Relaxed surfaces of WN (P-6m2)

Miller indices refer to the conventional cell with roughly a = 2.9 Å, c = 2.9 Å. A slab's termination, or an adsorbate's site, needn't be the most stable one. Unless it was free, the lattice is the bulk crystal's, which may come from another functional.

A (0001) slab with H added as an adsorbate (1 H, 12 N and 12 W atoms), relaxed in RPBE with the first 14 atoms held:
25
Lattice="2.8787 4.9861 0 -2.8787 4.9861 0 0 0 23.4913" pbc="T T F"
N -1.439 4.098 6.443
N 1.439 4.098 6.443
W -1.439 2.523 7.638
W 1.439 2.523 7.638
W 0 4.97 7.575
W 0 9.956 7.575
N 0 1.658 9.086
N -1.439 4.175 9.079
N 1.439 4.175 9.079
N 0 6.644 9.086
W 0 0.025 10.499
W -1.439 2.518 10.492
W 1.439 2.518 10.492
W 0 5.011 10.499
N 0 1.697 11.937
N -1.435 4.144 11.915
N 1.435 4.144 11.915
N 0 6.675 11.903
W 0 5.002 13.34
W 0 9.971 13.311
W -1.417 7.476 13.392
W 1.417 7.476 13.392
N 0 6.596 14.55
N 0 1.618 14.621
H -0.001 1.601 15.641

A (0001) slab with H added as an adsorbate (1 H, 12 N and 12 W atoms), relaxed in RPBE with the first 14 atoms held:
25
Lattice="2.8787 4.9861 0 -2.8787 4.9861 0 0 0 23.4913" pbc="T T F"
N -1.439 4.098 6.443
N 1.439 4.098 6.443
W -1.439 2.523 7.638
W 1.439 2.523 7.638
W 0 4.97 7.575
W 0 9.956 7.575
N 0 1.658 9.086
N -1.439 4.175 9.079
N 1.439 4.175 9.079
N 0 6.644 9.086
W 0 0.025 10.499
W -1.439 2.518 10.492
W 1.439 2.518 10.492
W 0 5.011 10.499
N -0.008 1.683 11.896
N -1.439 4.149 11.906
N 1.439 4.142 11.914
N 0.008 6.669 11.896
W -2.859 5.004 13.349
W -0.02 5.004 13.349
W -1.439 7.425 13.412
W 1.439 7.45 13.396
H 1.439 4.236 14.429
N 0.001 1.591 14.542
N -0.001 6.577 14.542

A (0001) slab with OH added as an adsorbate (1 H, 12 N, 1 O and 12 W atoms), relaxed in RPBE with the first 14 atoms held:
26
Lattice="2.8787 4.9861 0 -2.8787 4.9861 0 0 0 23.4913" pbc="T T F"
N -1.439 4.098 6.443
N 1.439 4.098 6.443
W -1.439 2.523 7.638
W 1.439 2.523 7.638
W 0 4.97 7.575
W 0 9.956 7.575
N 0 1.658 9.086
N -1.439 4.175 9.079
N 1.439 4.175 9.079
N 0 6.644 9.086
W 0 0.025 10.499
W -1.439 2.518 10.492
W 1.439 2.518 10.492
W 0 5.011 10.499
N 0.032 1.691 11.764
N -1.439 4.186 11.757
N -0.032 6.677 11.764
N 1.439 4.05 12.054
W -0.116 4.667 13.434
W -1.439 7.264 13.389
W 0.116 9.653 13.434
N -0.049 1.297 14.528
N 0.049 6.283 14.528
W -1.439 2.659 14.844
O -1.439 3.207 16.649
H -1.439 4.164 16.832

A (0001) slab with OH added as an adsorbate (1 H, 12 N, 1 O and 12 W atoms), relaxed in RPBE with the first 14 atoms held:
26
Lattice="2.8787 4.9861 0 -2.8787 4.9861 0 0 0 23.4913" pbc="T T F"
N -1.439 4.098 6.443
N 1.439 4.098 6.443
W -1.439 2.523 7.638
W 1.439 2.523 7.638
W 0 4.97 7.575
W 0 9.956 7.575
N 0 1.658 9.086
N -1.439 4.175 9.079
N 1.439 4.175 9.079
N 0 6.644 9.086
W 0 0.025 10.499
W -1.439 2.518 10.492
W 1.439 2.518 10.492
W 0 5.011 10.499
N -0.009 1.695 11.896
N -1.439 4.144 11.913
N 0.009 6.681 11.896
N 1.439 4.189 11.961
W 0.007 0.044 13.356
W 1.439 2.505 13.395
W -0.007 5.03 13.356
W 1.439 7.424 13.399
N 0.004 1.657 14.554
N -0.004 6.643 14.554
O -1.439 4.149 14.747
H -1.439 4.155 15.722

A (0001) slab (12 N and 12 W atoms), relaxed in RPBE with the first 14 atoms held:
24
Lattice="2.8787 4.9861 0 -2.8787 4.9861 0 0 0 23.4913" pbc="T T F"
N -1.439 4.098 6.443
N 1.439 4.098 6.443
W -1.439 2.523 7.638
W 1.439 2.523 7.638
W 0 4.97 7.575
W 0 9.956 7.575
N 0 1.658 9.086
N -1.439 4.175 9.079
N 1.439 4.175 9.079
N 0 6.644 9.086
W 0 0.025 10.499
W -1.439 2.518 10.492
W 1.439 2.518 10.492
W 0 5.011 10.499
N 0.031 1.687 11.784
N -1.439 4.186 11.777
N -0.031 6.673 11.784
N 1.439 4.093 12.036
W -0.074 4.784 13.379
W -1.439 7.361 13.43
W 0.074 9.77 13.379
W 1.439 7.448 14.465
N 0.094 1.363 14.628
N -0.094 6.349 14.628

A (0001) slab with N added as an adsorbate (25 N and 24 W atoms), relaxed in RPBE with the first 28 atoms held:
49
Lattice="5.7574 4.9861 0 -5.7574 4.9861 0 0 0 23.4913" pbc="T T F"
N -4.318 4.098 6.443
N -1.439 4.098 6.443
N 1.439 4.098 6.443
N 4.318 4.098 6.443
W -1.439 2.523 7.638
W 1.439 2.523 7.638
W -2.879 4.97 7.575
W 0 4.97 7.575
W 2.879 4.97 7.575
W -1.439 7.509 7.638
W 1.439 7.509 7.638
W 0 9.956 7.575
N 0 1.658 9.086
N -4.318 4.175 9.079
N -1.439 4.175 9.079
N 1.439 4.175 9.079
N 4.318 4.175 9.079
N -2.879 6.644 9.086
N 0 6.644 9.086
N 2.879 6.644 9.086
W 0 0.025 10.499
W -1.439 2.518 10.492
W 1.439 2.518 10.492
W -2.879 5.011 10.499
W 0 5.011 10.499
W 2.879 5.011 10.499
W -1.439 7.504 10.492
W 1.439 7.504 10.492
N 0.002 1.691 11.906
N -4.318 4.163 11.878
N -1.448 4.165 11.913
N 1.439 4.171 11.9
N 4.327 4.164 11.913
N -2.881 6.677 11.906
N -0.01 6.67 11.898
N 2.888 6.67 11.898
W 0.025 0.024 13.403
W -1.416 2.48 13.414
W 1.439 2.526 13.404
W -2.904 5.01 13.404
W -0.01 5.036 13.352
W 2.889 5.036 13.351
W -1.463 7.466 13.415
W 1.439 7.481 13.415
N -4.318 4.178 14.547
N -0.026 6.581 14.55
N 2.904 6.581 14.55
N -0.006 1.697 14.553
N -2.873 6.683 14.553

A (0001) slab with O added as an adsorbate (24 N, 1 O and 24 W atoms), relaxed in RPBE with the first 28 atoms held:
49
Lattice="5.7574 4.9861 0 -5.7574 4.9861 0 0 0 23.4913" pbc="T T F"
N -4.318 4.098 6.443
N -1.439 4.098 6.443
N 1.439 4.098 6.443
N 4.318 4.098 6.443
W -1.439 2.523 7.638
W 1.439 2.523 7.638
W -2.879 4.97 7.575
W 0 4.97 7.575
W 2.879 4.97 7.575
W -1.439 7.509 7.638
W 1.439 7.509 7.638
W 0 9.956 7.575
N 0 1.658 9.086
N -4.318 4.175 9.079
N -1.439 4.175 9.079
N 1.439 4.175 9.079
N 4.318 4.175 9.079
N -2.879 6.644 9.086
N 0 6.644 9.086
N 2.879 6.644 9.086
W 0 0.025 10.499
W -1.439 2.518 10.492
W 1.439 2.518 10.492
W -2.879 5.011 10.499
W 0 5.011 10.499
W 2.879 5.011 10.499
W -1.439 7.504 10.492
W 1.439 7.504 10.492
N -0.014 1.661 11.829
N 1.439 4.196 11.817
N -2.864 6.647 11.829
N -4.318 4.184 11.915
N -1.42 4.162 11.902
N 4.299 4.162 11.902
N 0.014 6.712 11.87
N 2.865 6.712 11.87
W -0.004 5.004 13.345
W 2.882 5.004 13.345
W 0.036 0.116 13.36
W -1.385 2.513 13.43
W -2.915 5.102 13.36
W -1.494 7.499 13.43
W 1.439 7.485 13.374
N -0.029 6.647 14.495
N 2.907 6.647 14.495
N 0.061 1.538 14.632
N -2.94 6.525 14.632
W 1.439 2.986 14.873
O 1.439 3.571 16.472

A (0001) slab with O added as an adsorbate (24 N, 1 O and 24 W atoms), relaxed in RPBE with the first 28 atoms held:
49
Lattice="5.7574 4.9861 0 -5.7574 4.9861 0 0 0 23.4913" pbc="T T F"
N -4.318 4.098 6.443
N -1.439 4.098 6.443
N 1.439 4.098 6.443
N 4.318 4.098 6.443
W -1.439 2.523 7.638
W 1.439 2.523 7.638
W -2.879 4.97 7.575
W 0 4.97 7.575
W 2.879 4.97 7.575
W -1.439 7.509 7.638
W 1.439 7.509 7.638
W 0 9.956 7.575
N 0 1.658 9.086
N -4.318 4.175 9.079
N -1.439 4.175 9.079
N 1.439 4.175 9.079
N 4.318 4.175 9.079
N -2.879 6.644 9.086
N 0 6.644 9.086
N 2.879 6.644 9.086
W 0 0.025 10.499
W -1.439 2.518 10.492
W 1.439 2.518 10.492
W -2.879 5.011 10.499
W 0 5.011 10.499
W 2.879 5.011 10.499
W -1.439 7.504 10.492
W 1.439 7.504 10.492
N -0.005 1.693 11.911
N -4.318 4.151 11.904
N -1.441 4.168 11.917
N 1.439 4.167 11.907
N 4.32 4.168 11.918
N -2.874 6.679 11.912
N -0.003 6.667 11.907
N 2.881 6.667 11.907
W 0.002 0.034 13.373
W -1.418 2.481 13.407
W 1.439 2.516 13.405
W -2.88 5.02 13.373
W -0.007 5.04 13.354
W 2.885 5.04 13.354
W -1.461 7.467 13.407
W 1.439 7.461 13.399
N -0.007 1.675 14.55
N -0.024 6.603 14.548
N 2.902 6.603 14.548
N -2.872 6.661 14.55
O -4.318 4.181 14.586

A (0001) slab (24 N and 24 W atoms), relaxed in RPBE with the first 28 atoms held:
48
Lattice="5.7574 4.9861 0 -5.7574 4.9861 0 0 0 23.4913" pbc="T T F"
N -4.318 4.098 6.443
N -1.439 4.098 6.443
N 1.439 4.098 6.443
N 4.318 4.098 6.443
W -1.439 2.523 7.638
W 1.439 2.523 7.638
W -2.879 4.97 7.575
W 0 4.97 7.575
W 2.879 4.97 7.575
W -1.439 7.509 7.638
W 1.439 7.509 7.638
W 0 9.956 7.575
N 0 1.658 9.086
N -4.318 4.175 9.079
N -1.439 4.175 9.079
N 1.439 4.175 9.079
N 4.318 4.175 9.079
N -2.879 6.644 9.086
N 0 6.644 9.086
N 2.879 6.644 9.086
W 0 0.025 10.499
W -1.439 2.518 10.492
W 1.439 2.518 10.492
W -2.879 5.011 10.499
W 0 5.011 10.499
W 2.879 5.011 10.499
W -1.439 7.504 10.492
W 1.439 7.504 10.492
N -0.035 1.662 11.824
N 1.439 4.204 11.787
N -2.843 6.649 11.824
N -4.318 4.158 11.904
N 0.008 6.681 11.863
N 2.871 6.681 11.863
N -1.425 4.135 11.966
N 4.303 4.135 11.966
W 0.026 0.043 13.329
W -2.904 5.029 13.329
W -1.452 2.442 13.429
W 0.067 4.865 13.399
W 2.812 4.865 13.399
W -1.427 7.428 13.429
W 1.439 7.427 13.377
N 0.034 6.53 14.505
N 2.845 6.53 14.505
W 1.439 2.531 14.6
N -0.137 1.492 14.699
N -2.742 6.478 14.699
